Relaxed surfaces of La5Nb2O12 (C2/m)

Miller indices refer to the conventional cell with roughly a = 13.0 Å, b = 6.2 Å, c = 7.9 Å, beta = 107.6°. A slab's termination, or an adsorbate's site, needn't be the most stable one. Unless it was free, the lattice is the bulk crystal's, which may come from another functional.

A (11-2) slab with H added as an adsorbate (1 H, 30 La, 12 Nb and 72 O atoms, net moment 3 μB), relaxed in r2SCAN with the first 38 atoms held:
115
Lattice="12.5435 0 0 -0.2198 14.3312 0 0 0 24.6907" pbc="T T F"
O 5.427 11.02 6.66
O 5.628 3.867 6.812
O 6.519 1.212 6.913
O 8.393 4.475 6.889
O 6.387 8.355 6.935
O 8.276 11.68 6.906
O 2.013 8.193 7.141
O 2.12 0.99 7.157
O 0.076 4.782 7.183
Nb 7.184 10.127 7.24
O -0.041 11.947 7.191
Nb 7.335 2.93 7.323
O 8.906 9.09 7.445
O 8.992 1.944 7.58
La 4.191 7.641 7.728
La 4.289 0.41 7.756
La 1.725 3.238 7.761
La 1.653 10.447 7.771
La 10.587 3.818 7.897
La 8.157 6.889 7.884
La 0.057 7.034 7.9
La 10.458 10.929 7.896
La 8.042 13.996 7.888
La -0.082 14.164 7.905
O 3.297 5.264 8.127
O 3.232 12.421 8.24
Nb 4.962 4.328 8.545
Nb 5.015 11.408 8.508
O 12.363 2.233 8.628
O 10.343 6.105 8.582
O 12.27 9.397 8.626
O 5.896 13.157 8.649
O 10.224 13.263 8.586
O 4.046 2.565 8.712
O 5.971 5.99 8.666
O 3.956 9.717 8.718
O 6.823 3.268 9.099
O 6.735 10.409 9.109
O 0.962 6.53 9.906
O 0.87 13.667 9.88
O 3.962 0.025 10.188
O 8.228 0.212 10.24
O 1.93 3.775 10.194
O 3.84 7.171 10.165
O 8.119 7.371 10.243
O 1.812 10.916 10.213
O 10.167 3.596 10.279
O 10.052 10.739 10.271
Nb 2.643 12.716 10.35
Nb 2.727 5.574 10.37
O 4.639 4.484 10.573
O 4.487 11.671 10.611
La 12.357 2.759 11.04
La 9.961 5.908 11.006
La 12.249 9.918 11.013
La 9.835 13.051 11.014
La 8.098 2.534 11.107
La 7.972 9.713 11.106
La 3.814 2.259 11.197
La 6.137 6.343 11.207
La 3.704 9.455 11.197
La 6.02 13.499 11.173
O 11.521 7.696 11.639
O 11.585 0.534 11.667
O 6.013 1.469 11.933
Nb 0.794 6.632 11.902
O 7.82 12.021 11.95
Nb 0.715 13.773 11.9
O 1.742 1.254 12.03
O 7.965 4.88 11.963
O 5.889 8.636 11.956
O 12.111 12.161 12.038
O 12.235 5.017 12.057
O 1.644 8.425 12.056
O 2.569 5.68 12.382
O 2.47 12.802 12.379
O 9.348 1.793 13.097
O 9.287 9.014 13.067
O 12.209 2.52 13.515
O 12.071 9.664 13.547
O 9.959 13.269 13.527
O 3.82 2.822 13.595
O 5.739 6.125 13.636
O 10.087 6.243 13.567
O 3.655 9.998 13.638
O 5.6 13.276 13.622
Nb 11.221 0.718 13.706
Nb 10.977 7.968 13.729
O 0.211 6.956 14.021
O 0.187 14.033 14.033
La 5.587 1.276 14.297
La 7.936 5.399 14.31
La 5.494 8.443 14.312
La 3.537 12.386 14.311
La 7.826 12.531 14.312
La 1.875 1.777 14.441
La 3.525 5.154 14.377
La 11.623 11.804 14.397
La 11.917 4.601 14.476
La 1.787 8.835 14.455
O 7.173 3.132 14.579
O 7.054 10.292 14.696
Nb 8.825 2.136 14.865
Nb 8.77 9.266 14.927
O 3.596 0.236 15.052
O 1.554 4.043 15.114
O 3.454 7.413 15.064
O 7.752 0.603 15.316
O 9.645 3.836 15.312
O 7.683 7.721 15.281
O 9.544 11.034 15.305
O 10.51 1.164 15.399
O 1.436 11.18 15.481
O 10.518 8.387 15.558
H 1.429 11.336 16.431

A (11-2) slab with H added as an adsorbate (1 H, 30 La, 12 Nb and 72 O atoms, net moment 1 μB), relaxed in r2SCAN with the first 38 atoms held:
115
Lattice="12.5435 0 0 -0.2198 14.3312 0 0 0 24.6907" pbc="T T F"
O 5.427 11.02 6.66
O 5.628 3.867 6.812
O 6.519 1.212 6.913
O 8.393 4.475 6.889
O 6.387 8.355 6.935
O 8.276 11.68 6.906
O 2.013 8.193 7.141
O 2.12 0.99 7.157
O 0.076 4.782 7.183
Nb 7.184 10.127 7.24
O -0.041 11.947 7.191
Nb 7.335 2.93 7.323
O 8.906 9.09 7.445
O 8.992 1.944 7.58
La 4.191 7.641 7.728
La 4.289 0.41 7.756
La 1.725 3.238 7.761
La 1.653 10.447 7.771
La 10.587 3.818 7.897
La 8.157 6.889 7.884
La 0.057 7.034 7.9
La 10.458 10.929 7.896
La 8.042 13.996 7.888
La -0.082 14.164 7.905
O 3.297 5.264 8.127
O 3.232 12.421 8.24
Nb 4.962 4.328 8.545
Nb 5.015 11.408 8.508
O 12.363 2.233 8.628
O 10.343 6.105 8.582
O 12.27 9.397 8.626
O 5.896 13.157 8.649
O 10.224 13.263 8.586
O 4.046 2.565 8.712
O 5.971 5.99 8.666
O 3.956 9.717 8.718
O 6.823 3.268 9.099
O 6.735 10.409 9.109
O 0.944 6.504 9.912
O 0.866 13.673 9.886
O 3.824 7.165 10.149
O 3.95 0.036 10.177
O 8.233 0.229 10.234
O 1.931 3.761 10.194
O 8.111 7.356 10.231
O 1.795 10.931 10.213
O 10.171 3.6 10.282
O 10.077 10.769 10.28
Nb 2.65 12.715 10.345
Nb 2.725 5.571 10.361
O 4.64 4.477 10.569
O 4.476 11.679 10.606
La 12.357 2.777 11.022
La 9.952 5.928 10.998
La 12.226 9.918 11.017
La 9.853 13.067 10.985
La 8.096 2.534 11.123
La 3.82 2.264 11.207
La 6.144 6.331 11.189
La 3.695 9.45 11.193
La 7.914 9.739 11.221
La 6.012 13.505 11.185
O 11.531 7.673 11.646
O 11.585 0.548 11.658
O 6.011 1.454 11.935
Nb 0.825 6.624 11.924
O 5.855 8.595 11.901
O 7.868 12.098 11.922
Nb 0.726 13.786 11.884
O 7.983 4.884 11.967
O 1.633 8.432 12.043
O 1.732 1.264 12.059
O 12.258 4.993 12.078
O 12.16 12.185 12.097
O 2.602 5.674 12.376
O 2.501 12.85 12.356
O 9.322 8.852 12.898
O 9.386 1.76 13.093
O 12.155 2.457 13.531
O 3.843 2.819 13.612
O 5.762 6.127 13.638
O 10.117 6.193 13.619
O 12.024 9.621 13.568
O 3.734 9.99 13.609
O 5.647 13.252 13.649
O 10.014 13.364 13.565
Nb 11.242 0.701 13.7
Nb 11 7.934 13.666
O 0.292 6.899 14.032
O 0.128 14.11 14.115
O 7.235 10.196 14.163
La 5.599 1.216 14.309
La 7.947 5.393 14.304
La 5.544 8.447 14.274
La 7.842 12.449 14.258
La 3.531 5.208 14.39
La 3.394 12.328 14.373
La 1.938 1.801 14.474
O 7.209 3.103 14.471
La 11.935 4.625 14.475
La 1.81 8.902 14.458
La 11.811 11.733 14.501
Nb 8.904 9.176 14.819
Nb 8.833 2.13 14.865
O 3.587 0.25 15.067
O 1.555 4.037 15.114
O 3.509 7.429 15.077
O 1.431 11.174 15.115
O 7.74 7.736 15.306
O 9.6 10.926 15.282
O 7.778 0.63 15.372
O 10.549 1.165 15.388
O 9.631 3.819 15.356
O 10.616 8.23 15.727
H 10.916 7.978 16.603

A (11-2) slab with H added as an adsorbate (1 H, 30 La, 12 Nb and 72 O atoms, net moment 3 μB), relaxed in r2SCAN with the first 38 atoms held:
115
Lattice="12.5435 0 0 -0.2198 14.3312 0 0 0 24.6907" pbc="T T F"
O 5.427 11.02 6.66
O 5.628 3.867 6.812
O 6.519 1.212 6.913
O 8.393 4.475 6.889
O 6.387 8.355 6.935
O 8.276 11.68 6.906
O 2.013 8.193 7.141
O 2.12 0.99 7.157
O 0.076 4.782 7.183
Nb 7.184 10.127 7.24
O -0.041 11.947 7.191
Nb 7.335 2.93 7.323
O 8.906 9.09 7.445
O 8.992 1.944 7.58
La 4.191 7.641 7.728
La 4.289 0.41 7.756
La 1.725 3.238 7.761
La 1.653 10.447 7.771
La 10.587 3.818 7.897
La 8.157 6.889 7.884
La 0.057 7.034 7.9
La 10.458 10.929 7.896
La 8.042 13.996 7.888
La -0.082 14.164 7.905
O 3.297 5.264 8.127
O 3.232 12.421 8.24
Nb 4.962 4.328 8.545
Nb 5.015 11.408 8.508
O 12.363 2.233 8.628
O 10.343 6.105 8.582
O 12.27 9.397 8.626
O 5.896 13.157 8.649
O 10.224 13.263 8.586
O 4.046 2.565 8.712
O 5.971 5.99 8.666
O 3.956 9.717 8.718
O 6.823 3.268 9.099
O 6.735 10.409 9.109
O 0.975 6.531 9.905
O 0.876 13.673 9.875
O 3.968 0.024 10.182
O 8.228 0.197 10.242
O 1.941 3.778 10.203
O 3.849 7.171 10.167
O 8.12 7.362 10.24
O 1.815 10.919 10.217
O 10.17 3.6 10.275
O 10.062 10.748 10.268
Nb 2.737 5.571 10.373
Nb 2.644 12.716 10.36
O 4.647 4.477 10.58
O 4.488 11.664 10.615
La 12.355 2.746 11.021
La 9.951 5.896 11.007
La 12.249 9.926 11.011
La 9.85 13.07 11.003
La 8.091 2.519 11.106
La 7.996 9.714 11.096
La 3.826 2.236 11.19
La 6.14 6.341 11.209
La 3.714 9.452 11.197
La 6.016 13.478 11.204
O 11.629 0.523 11.598
O 11.524 7.68 11.617
O 6.018 1.458 11.948
Nb 0.798 6.641 11.901
Nb 0.701 13.789 11.881
O 1.747 1.271 12.038
O 7.941 4.866 11.974
O 1.629 8.453 12.045
O 5.916 8.638 11.961
O 7.849 12.019 11.963
O 12.265 5.014 12.066
O 12.131 12.175 12.053
O 2.598 5.73 12.397
O 2.484 12.844 12.382
O 9.355 1.802 13.044
O 9.264 8.964 13.054
O 12.119 2.489 13.5
O 10.086 6.217 13.548
O 12.017 9.655 13.512
O 9.965 13.395 13.543
O 3.828 2.821 13.597
O 3.7 9.897 13.648
O 5.611 13.256 13.641
Nb 11.08 0.795 13.695
O 5.673 6.141 13.654
Nb 10.972 7.943 13.7
O 0.217 6.966 14.012
O 0.088 14.122 14.014
La 5.627 1.247 14.322
La 3.553 5.02 14.306
La 7.925 5.335 14.328
La 5.577 8.485 14.301
La 7.815 12.507 14.318
La 1.687 9.012 14.418
La 3.415 12.36 14.375
La 1.859 1.722 14.451
La 11.903 4.619 14.471
La 11.763 11.819 14.457
O 7.166 3.117 14.716
O 7.07 10.266 14.694
Nb 8.897 2.087 14.918
Nb 8.823 9.247 14.932
O 3.576 0.253 15.059
O 1.566 4.014 15.067
O 1.404 11.189 15.069
O 9.686 3.853 15.247
O 7.801 0.539 15.274
O 7.701 7.711 15.282
O 9.576 11.012 15.271
O 10.62 1.185 15.536
O 3.467 7.418 15.479
O 10.532 8.33 15.547
H 3.405 7.332 16.435

A (11-2) slab with H added as an adsorbate (1 H, 30 La, 12 Nb and 72 O atoms, net moment 1 μB), relaxed in r2SCAN with the first 38 atoms held:
115
Lattice="12.5435 0 0 -0.2198 14.3312 0 0 0 24.6907" pbc="T T F"
O 5.427 11.02 6.66
O 5.628 3.867 6.812
O 6.519 1.212 6.913
O 8.393 4.475 6.889
O 6.387 8.355 6.935
O 8.276 11.68 6.906
O 2.013 8.193 7.141
O 2.12 0.99 7.157
O 0.076 4.782 7.183
Nb 7.184 10.127 7.24
O -0.041 11.947 7.191
Nb 7.335 2.93 7.323
O 8.906 9.09 7.445
O 8.992 1.944 7.58
La 4.191 7.641 7.728
La 4.289 0.41 7.756
La 1.725 3.238 7.761
La 1.653 10.447 7.771
La 10.587 3.818 7.897
La 8.157 6.889 7.884
La 0.057 7.034 7.9
La 10.458 10.929 7.896
La 8.042 13.996 7.888
La -0.082 14.164 7.905
O 3.297 5.264 8.127
O 3.232 12.421 8.24
Nb 4.962 4.328 8.545
Nb 5.015 11.408 8.508
O 12.363 2.233 8.628
O 10.343 6.105 8.582
O 12.27 9.397 8.626
O 5.896 13.157 8.649
O 10.224 13.263 8.586
O 4.046 2.565 8.712
O 5.971 5.99 8.666
O 3.956 9.717 8.718
O 6.823 3.268 9.099
O 6.735 10.409 9.109
O 0.942 6.509 9.914
O 0.869 13.672 9.885
O 3.951 0.035 10.177
O 8.234 0.223 10.237
O 1.931 3.763 10.194
O 3.827 7.166 10.152
O 8.113 7.359 10.23
O 1.798 10.931 10.213
O 10.172 3.598 10.281
O 10.077 10.765 10.279
Nb 2.651 12.716 10.346
Nb 2.724 5.573 10.362
O 4.639 4.478 10.57
O 4.477 11.678 10.605
La 12.358 2.777 11.021
La 9.953 5.923 10.998
La 12.231 9.918 11.017
La 9.851 13.064 10.988
La 8.095 2.533 11.122
La 3.822 2.264 11.206
La 6.144 6.333 11.19
La 3.701 9.449 11.195
La 7.929 9.728 11.192
La 6.015 13.5 11.188
O 11.522 7.679 11.649
O 11.585 0.547 11.657
O 6.012 1.452 11.935
Nb 0.818 6.628 11.924
O 5.863 8.599 11.906
O 7.869 12.087 11.931
Nb 0.727 13.786 11.884
O 7.981 4.881 11.963
O 1.631 8.435 12.04
O 1.732 1.264 12.057
O 12.254 4.995 12.073
O 12.16 12.185 12.096
O 2.595 5.679 12.376
O 2.503 12.849 12.356
O 9.299 8.866 12.918
O 9.387 1.76 13.091
O 12.155 2.46 13.528
O 3.842 2.82 13.61
O 5.762 6.127 13.636
O 10.113 6.195 13.615
O 12.023 9.622 13.566
O 3.732 9.988 13.608
O 10.016 13.365 13.566
Nb 11.243 0.702 13.697
Nb 10.988 7.943 13.67
O 5.647 13.253 13.65
O 0.281 6.905 14.028
O 0.13 14.111 14.114
La 5.599 1.216 14.308
La 7.948 5.394 14.304
La 5.544 8.447 14.28
O 7.214 10.211 14.25
La 7.841 12.453 14.268
La 3.531 5.209 14.387
La 3.395 12.328 14.373
La 1.938 1.803 14.473
O 7.209 3.101 14.473
La 11.931 4.628 14.471
La 1.807 8.902 14.456
La 11.813 11.735 14.502
Nb 8.898 9.185 14.843
Nb 8.833 2.13 14.862
O 3.586 0.25 15.066
O 1.554 4.04 15.11
O 3.507 7.429 15.075
O 1.431 11.174 15.115
O 7.746 7.726 15.309
O 9.611 10.932 15.295
O 7.781 0.626 15.367
O 10.55 1.166 15.386
O 9.632 3.819 15.353
O 10.616 8.228 15.731
H 10.917 7.948 16.599

A (11-2) slab with H added as an adsorbate (1 H, 30 La, 12 Nb and 72 O atoms, net moment 0.1 μB), relaxed in r2SCAN with the first 58 atoms held:
115
Lattice="12.5435 0 0 -0.2198 14.3312 0 0 0 24.6907" pbc="T T F"
O 5.599 3.855 6.722
O 5.49 11.02 6.722
O 6.498 1.199 6.942
O 8.384 4.508 6.922
O 6.388 8.365 6.942
O 8.274 11.673 6.922
O 2.11 1.016 7.141
O 2 8.182 7.141
O 0.063 4.789 7.181
O -0.047 11.954 7.181
Nb 7.304 2.95 7.291
Nb 7.195 10.116 7.291
O 8.997 1.94 7.476
O 8.887 9.106 7.476
La 4.286 0.445 7.737
La 4.176 7.611 7.737
La 1.737 3.266 7.759
La 1.628 10.432 7.759
La 10.572 3.796 7.894
La 8.148 6.86 7.883
La 0.038 7.021 7.896
La 10.463 10.961 7.894
La 8.038 14.026 7.883
La -0.072 14.186 7.896
O 3.294 5.276 8.175
O 3.184 12.442 8.175
Nb 5.025 4.294 8.53
Nb 4.915 11.46 8.53
O 12.368 2.237 8.627
O 10.339 6.107 8.586
O 12.258 9.402 8.627
O 10.229 13.273 8.586
O 4.045 2.562 8.709
O 5.98 5.994 8.655
O 3.935 9.728 8.709
O 5.87 13.16 8.655
O 6.822 3.262 9.102
O 6.712 10.428 9.102
O 1.048 6.493 9.876
O 0.938 13.658 9.876
O 1.95 3.765 10.241
O 3.867 7.16 10.224
O 1.841 10.93 10.241
O 3.757 14.325 10.224
O 8.228 0.233 10.265
O 10.141 3.584 10.276
Nb 2.785 5.533 10.324
O 8.118 7.398 10.265
O 10.031 10.75 10.276
Nb 2.675 12.698 10.324
O 4.612 4.484 10.585
O 4.502 11.649 10.585
La 12.345 2.841 10.997
La 9.898 5.879 11.009
La 12.235 10.007 10.997
La 9.788 13.044 11.009
La 8.067 2.543 11.095
La 7.957 9.709 11.095
La 3.805 2.258 11.198
La 6.115 6.373 11.184
La 3.708 9.437 11.215
La 5.994 13.522 11.234
O 11.639 0.516 11.582
O 11.461 7.721 11.64
O 5.951 1.441 11.894
O 7.936 4.95 11.897
Nb 0.866 6.621 11.868
O 5.899 8.691 11.915
Nb 0.759 13.782 11.86
O 1.729 1.249 12.029
O 1.613 8.425 12.043
O 7.847 12.063 11.989
O 12.233 5.041 12.067
O 12.151 12.186 12.053
O 2.605 5.668 12.348
O 2.519 12.829 12.345
O 9.535 1.635 12.934
O 9.26 8.967 13.065
O 12.181 2.468 13.468
O 3.774 2.834 13.537
O 5.719 6.206 13.548
O 12.042 9.636 13.489
O 10.045 13.334 13.545
Nb 11.286 0.675 13.599
O 10.072 6.223 13.575
O 3.708 10.019 13.599
Nb 11.104 7.86 13.652
O 5.659 13.341 13.681
O 7.443 2.971 13.805
O 0.21 6.941 14.074
O 0.175 14.079 14.052
La 5.585 1.408 14.309
La 7.762 5.302 14.3
La 5.469 8.454 14.299
La 7.827 12.595 14.317
La 3.406 12.41 14.387
La 1.919 1.817 14.458
La 11.901 4.571 14.474
La 3.598 5.171 14.455
La 1.814 8.969 14.467
O 7.093 10.325 14.508
La 11.791 11.718 14.484
Nb 8.897 2.109 14.692
Nb 8.721 9.316 14.838
O 3.585 0.307 15.033
O 1.485 4.058 15.088
O 3.475 7.462 15.053
O 1.422 11.213 15.101
O 7.771 0.744 15.337
O 10.6 1.177 15.284
O 9.529 3.797 15.297
O 7.658 7.809 15.301
O 10.438 8.386 15.35
O 9.521 11.023 15.321
H 5.614 4.125 15.548

A (11-2) slab with H added as an adsorbate (1 H, 30 La, 12 Nb and 72 O atoms, net moment 0.2 μB), relaxed in r2SCAN with the first 58 atoms held:
115
Lattice="12.5435 0 0 -0.2198 14.3312 0 0 0 24.6907" pbc="T T F"
O 5.599 3.855 6.722
O 5.49 11.02 6.722
O 6.498 1.199 6.942
O 8.384 4.508 6.922
O 6.388 8.365 6.942
O 8.274 11.673 6.922
O 2.11 1.016 7.141
O 2 8.182 7.141
O 0.063 4.789 7.181
O -0.047 11.954 7.181
Nb 7.304 2.95 7.291
Nb 7.195 10.116 7.291
O 8.997 1.94 7.476
O 8.887 9.106 7.476
La 4.286 0.445 7.737
La 4.176 7.611 7.737
La 1.737 3.266 7.759
La 1.628 10.432 7.759
La 10.572 3.796 7.894
La 8.148 6.86 7.883
La 0.038 7.021 7.896
La 10.463 10.961 7.894
La 8.038 14.026 7.883
La -0.072 14.186 7.896
O 3.294 5.276 8.175
O 3.184 12.442 8.175
Nb 5.025 4.294 8.53
Nb 4.915 11.46 8.53
O 12.368 2.237 8.627
O 10.339 6.107 8.586
O 12.258 9.402 8.627
O 10.229 13.273 8.586
O 4.045 2.562 8.709
O 5.98 5.994 8.655
O 3.935 9.728 8.709
O 5.87 13.16 8.655
O 6.822 3.262 9.102
O 6.712 10.428 9.102
O 1.048 6.493 9.876
O 0.938 13.658 9.876
O 1.95 3.765 10.241
O 3.867 7.16 10.224
O 1.841 10.93 10.241
O 3.757 14.325 10.224
O 8.228 0.233 10.265
O 10.141 3.584 10.276
Nb 2.785 5.533 10.324
O 8.118 7.398 10.265
O 10.031 10.75 10.276
Nb 2.675 12.698 10.324
O 4.612 4.484 10.585
O 4.502 11.649 10.585
La 12.345 2.841 10.997
La 9.898 5.879 11.009
La 12.235 10.007 10.997
La 9.788 13.044 11.009
La 8.067 2.543 11.095
La 7.957 9.709 11.095
La 3.814 2.267 11.219
La 6.114 6.334 11.227
La 3.712 9.433 11.218
La 6.005 13.52 11.213
O 11.585 0.558 11.6
O 11.465 7.734 11.618
Nb 0.847 6.641 11.86
Nb 0.689 13.829 11.872
O 1.718 1.295 12.002
O 6.007 1.485 11.961
O 7.937 4.871 11.991
O 12.234 5.063 12.046
O 1.612 8.442 12.043
O 5.893 8.621 11.956
O 7.822 12.033 11.954
O 12.101 12.203 12.015
O 2.593 5.674 12.348
O 2.441 12.865 12.363
O 9.37 1.764 13.007
O 9.247 8.975 13.067
O 12.112 2.505 13.47
O 10.088 6.248 13.52
O 12.015 9.667 13.489
O 9.953 13.397 13.532
Nb 10.931 0.892 13.589
O 3.807 2.831 13.599
Nb 11.121 7.908 13.645
O 3.707 9.992 13.603
O 5.613 13.298 13.624
O 5.729 6.101 13.655
O 0.036 14.162 13.934
O 0.216 6.973 14.065
La 5.595 1.278 14.318
La 7.946 5.378 14.333
La 5.461 8.396 14.327
La 7.815 12.585 14.306
La 1.844 1.751 14.428
La 3.472 5.167 14.385
La 11.786 11.87 14.432
La 3.393 12.382 14.355
La 11.882 4.585 14.465
La 1.791 8.998 14.466
O 7.067 10.282 14.563
Nb 8.717 9.319 14.84
O 7.187 3.126 14.881
O 3.569 0.279 15.034
O 1.501 4.02 15.079
O 3.435 7.435 15.051
O 1.401 11.246 15.064
O 9.695 3.883 15.246
O 7.79 0.539 15.257
O 7.678 7.762 15.297
O 10.425 8.355 15.347
O 9.532 11.014 15.284
O 10.511 1.229 15.424
Nb 8.746 2.191 15.491
H 8.48 2.354 17.254

A (11-2) slab (30 La, 12 Nb and 72 O atoms, net moment 0.8 μB), relaxed in r2SCAN with the first 58 atoms held:
114
Lattice="12.5435 0 0 -0.2198 14.3312 0 0 0 24.6907" pbc="T T F"
O 5.599 3.855 6.722
O 5.49 11.02 6.722
O 6.498 1.199 6.942
O 8.384 4.508 6.922
O 6.388 8.365 6.942
O 8.274 11.673 6.922
O 2.11 1.016 7.141
O 2 8.182 7.141
O 0.063 4.789 7.181
O -0.047 11.954 7.181
Nb 7.304 2.95 7.291
Nb 7.195 10.116 7.291
O 8.997 1.94 7.476
O 8.887 9.106 7.476
La 4.286 0.445 7.737
La 4.176 7.611 7.737
La 1.737 3.266 7.759
La 1.628 10.432 7.759
La 10.572 3.796 7.894
La 8.148 6.86 7.883
La 0.038 7.021 7.896
La 10.463 10.961 7.894
La 8.038 14.026 7.883
La -0.072 14.186 7.896
O 3.294 5.276 8.175
O 3.184 12.442 8.175
Nb 5.025 4.294 8.53
Nb 4.915 11.46 8.53
O 12.368 2.237 8.627
O 10.339 6.107 8.586
O 12.258 9.402 8.627
O 10.229 13.273 8.586
O 4.045 2.562 8.709
O 5.98 5.994 8.655
O 3.935 9.728 8.709
O 5.87 13.16 8.655
O 6.822 3.262 9.102
O 6.712 10.428 9.102
O 1.048 6.493 9.876
O 0.938 13.658 9.876
O 1.95 3.765 10.241
O 3.867 7.16 10.224
O 1.841 10.93 10.241
O 3.757 14.325 10.224
O 8.228 0.233 10.265
O 10.141 3.584 10.276
Nb 2.785 5.533 10.324
O 8.118 7.398 10.265
O 10.031 10.75 10.276
Nb 2.675 12.698 10.324
O 4.612 4.484 10.585
O 4.502 11.649 10.585
La 12.345 2.841 10.997
La 9.898 5.879 11.009
La 12.235 10.007 10.997
La 9.788 13.044 11.009
La 8.067 2.543 11.095
La 7.957 9.709 11.095
La 3.818 2.266 11.22
La 6.115 6.333 11.228
La 3.711 9.434 11.217
La 6.008 13.52 11.216
O 11.616 0.541 11.592
O 11.463 7.732 11.621
Nb 0.846 6.638 11.861
Nb 0.697 13.826 11.868
O 1.73 1.294 12.007
O 6.007 1.486 11.971
O 7.937 4.873 12.003
O 12.233 5.061 12.049
O 1.613 8.439 12.044
O 5.894 8.62 11.957
O 7.824 12.035 11.96
O 12.112 12.196 12.019
O 2.594 5.674 12.348
O 2.453 12.861 12.363
O 9.418 1.712 12.893
O 9.247 8.976 13.069
O 12.115 2.504 13.474
O 10.089 6.243 13.525
O 12.018 9.663 13.492
O 9.964 13.385 13.544
Nb 10.941 0.882 13.584
O 3.808 2.835 13.605
Nb 11.12 7.905 13.648
O 3.709 9.992 13.604
O 5.623 13.303 13.632
O 5.728 6.105 13.659
O 0.039 14.163 13.934
O 0.215 6.969 14.067
La 5.595 1.282 14.327
La 7.943 5.385 14.343
La 5.462 8.4 14.327
La 7.82 12.591 14.315
La 1.846 1.754 14.425
La 3.471 5.17 14.385
La 11.791 11.864 14.43
La 3.397 12.382 14.354
La 11.875 4.582 14.471
La 1.792 8.996 14.466
O 7.07 10.288 14.572
Nb 8.719 9.321 14.842
O 7.167 3.144 14.943
O 3.572 0.282 15.039
O 1.495 4.023 15.083
O 3.437 7.436 15.056
O 1.408 11.244 15.069
O 7.773 0.543 15.326
O 9.686 3.907 15.322
O 7.678 7.763 15.301
O 9.536 11.012 15.291
O 10.494 1.244 15.41
O 10.425 8.353 15.351
Nb 8.738 2.203 15.524

A (11-2) slab with H added as an adsorbate (1 H, 30 La, 12 Nb and 72 O atoms, net moment 0.7 μB), relaxed in HSE06+D4 with the first 58 atoms held:
115
Lattice="12.5435 0 0 -0.2198 14.3312 0 0 0 24.6907" pbc="T T F"
O 5.599 3.855 6.722
O 5.49 11.02 6.722
O 6.498 1.199 6.942
O 8.384 4.508 6.922
O 6.388 8.365 6.942
O 8.274 11.673 6.922
O 2.11 1.016 7.141
O 2 8.182 7.141
O 0.063 4.789 7.181
O -0.047 11.954 7.181
Nb 7.304 2.95 7.291
Nb 7.195 10.116 7.291
O 8.997 1.94 7.476
O 8.887 9.106 7.476
La 4.286 0.445 7.737
La 4.176 7.611 7.737
La 1.737 3.266 7.759
La 1.628 10.432 7.759
La 10.572 3.796 7.894
La 8.148 6.86 7.883
La 0.038 7.021 7.896
La 10.463 10.961 7.894
La 8.038 14.026 7.883
La -0.072 14.186 7.896
O 3.294 5.276 8.175
O 3.184 12.442 8.175
Nb 5.025 4.294 8.53
Nb 4.915 11.46 8.53
O 12.368 2.237 8.627
O 10.339 6.107 8.586
O 12.258 9.402 8.627
O 10.229 13.273 8.586
O 4.045 2.562 8.709
O 5.98 5.994 8.655
O 3.935 9.728 8.709
O 5.87 13.16 8.655
O 6.822 3.262 9.102
O 6.712 10.428 9.102
O 1.048 6.493 9.876
O 0.938 13.658 9.876
O 1.95 3.765 10.241
O 3.867 7.16 10.224
O 1.841 10.93 10.241
O 3.757 14.325 10.224
O 8.228 0.233 10.265
O 10.141 3.584 10.276
Nb 2.785 5.533 10.324
O 8.118 7.398 10.265
O 10.031 10.75 10.276
Nb 2.675 12.698 10.324
O 4.612 4.484 10.585
O 4.502 11.649 10.585
La 12.345 2.841 10.997
La 9.898 5.879 11.009
La 12.235 10.007 10.997
La 9.788 13.044 11.009
La 8.067 2.543 11.095
La 7.957 9.709 11.095
La 3.795 2.242 11.174
La 6.119 6.393 11.158
La 3.712 9.447 11.172
La 5.994 13.52 11.188
O 11.648 0.508 11.571
O 11.482 7.706 11.621
O 5.942 1.437 11.847
Nb 0.875 6.622 11.837
Nb 0.769 13.774 11.834
O 7.934 4.961 11.864
O 5.894 8.68 11.878
O 1.728 1.242 12.002
O 12.247 5.038 12.039
O 1.617 8.416 12.007
O 7.855 12.075 11.956
O 12.162 12.184 12.037
O 2.583 5.675 12.331
O 2.511 12.836 12.328
O 9.547 1.622 12.883
O 9.285 8.942 13.012
O 12.172 2.46 13.434
O 3.776 2.83 13.48
O 5.727 6.206 13.497
O 10.083 6.223 13.531
O 12.037 9.627 13.452
O 10.048 13.336 13.511
Nb 11.282 0.671 13.561
Nb 11.102 7.856 13.613
O 3.717 10.017 13.554
O 5.667 13.336 13.633
O 7.465 2.956 13.701
O 0.202 6.947 14.011
O 0.157 14.09 14.01
La 5.589 1.399 14.232
La 7.759 5.278 14.224
La 5.47 8.448 14.23
La 7.825 12.579 14.243
O 7.121 10.306 14.348
La 3.415 12.412 14.328
La 1.928 1.818 14.389
La 11.917 4.57 14.407
La 3.605 5.17 14.394
La 1.826 8.975 14.391
La 11.802 11.715 14.422
Nb 8.896 2.104 14.622
Nb 8.72 9.313 14.764
O 3.588 0.307 14.95
O 1.494 4.058 15.009
O 3.474 7.453 14.968
O 1.423 11.213 15.022
O 10.578 1.176 15.222
O 9.516 3.785 15.214
O 7.65 7.84 15.243
O 7.762 0.768 15.265
O 10.426 8.378 15.285
O 9.503 11.004 15.255
H 5.637 4.104 15.464
